Relaxed structures from a DFT study of a 5-layer stack of WS2 in AbA CaC BcB CaC AbA stacking; sites lettered from the bottom, anions in capitals

They can include metastable forms, forms that only their symmetry keeps from distorting, and reference structures, such as a clean host or a free molecule. Many lattices were held, and may come from another functional.

A free-standing sheet (10 S and 5 W atoms), relaxed in r2SCAN+rVV10:
15
Lattice="2.7482 -1.5867 0 2.7482 1.5867 0 0 0 43" pbc="T T F"
S 0 0 7.424
W 1.832 0 8.989
S 0 0 10.554
S 3.664 0 13.684
W 0 0 15.249
S 3.664 0 16.814
S 1.832 0 19.935
W 3.664 0 21.5
S 1.832 0 23.065
S 3.664 0 26.186
W 0 0 27.751
S 3.664 0 29.316
S 0 0 32.446
W 1.832 0 34.011
S 0 0 35.576

A free-standing sheet (10 S and 5 W atoms), relaxed in rev-vdW-DF2:
15
Lattice="2.7455 -1.5851 0 2.7455 1.5851 0 0 0 43" pbc="T T F"
S 0 0 7.502
W 1.83 0 9.081
S 0 0 10.66
S 3.661 0 13.711
W 0 0 15.291
S 3.661 0 16.87
S 1.83 0 19.92
W 3.661 0 21.5
S 1.83 0 23.08
S 3.661 0 26.13
W 0 0 27.709
S 3.661 0 29.289
S 0 0 32.34
W 1.83 0 33.919
S 0 0 35.498

A free-standing sheet (10 S and 5 W atoms), relaxed in optB86b-vdW:
15
Lattice="2.7439 -1.5842 0 2.7439 1.5842 0 0 0 43" pbc="T T F"
S 0 0 7.466
W 1.829 0 9.046
S 0 0 10.625
S 3.659 0 13.693
W 0 0 15.274
S 3.659 0 16.853
S 1.829 0 19.92
W 3.659 0 21.5
S 1.829 0 23.08
S 3.659 0 26.147
W 0 0 27.726
S 3.659 0 29.307
S 0 0 32.375
W 1.829 0 33.954
S 0 0 35.534

A free-standing sheet (10 S and 5 W atoms), relaxed in LDA:
15
Lattice="2.7114 -1.5654 0 2.7114 1.5654 0 0 0 43" pbc="T T F"
S 0 0 7.79
W 1.808 0 9.355
S 0 0 10.92
S 3.615 0 13.857
W 0 0 15.424
S 3.615 0 16.989
S 1.808 0 19.934
W 3.615 0 21.5
S 1.808 0 23.066
S 3.615 0 26.011
W 0 0 27.576
S 3.615 0 29.143
S 0 0 32.08
W 1.808 0 33.645
S 0 0 35.21
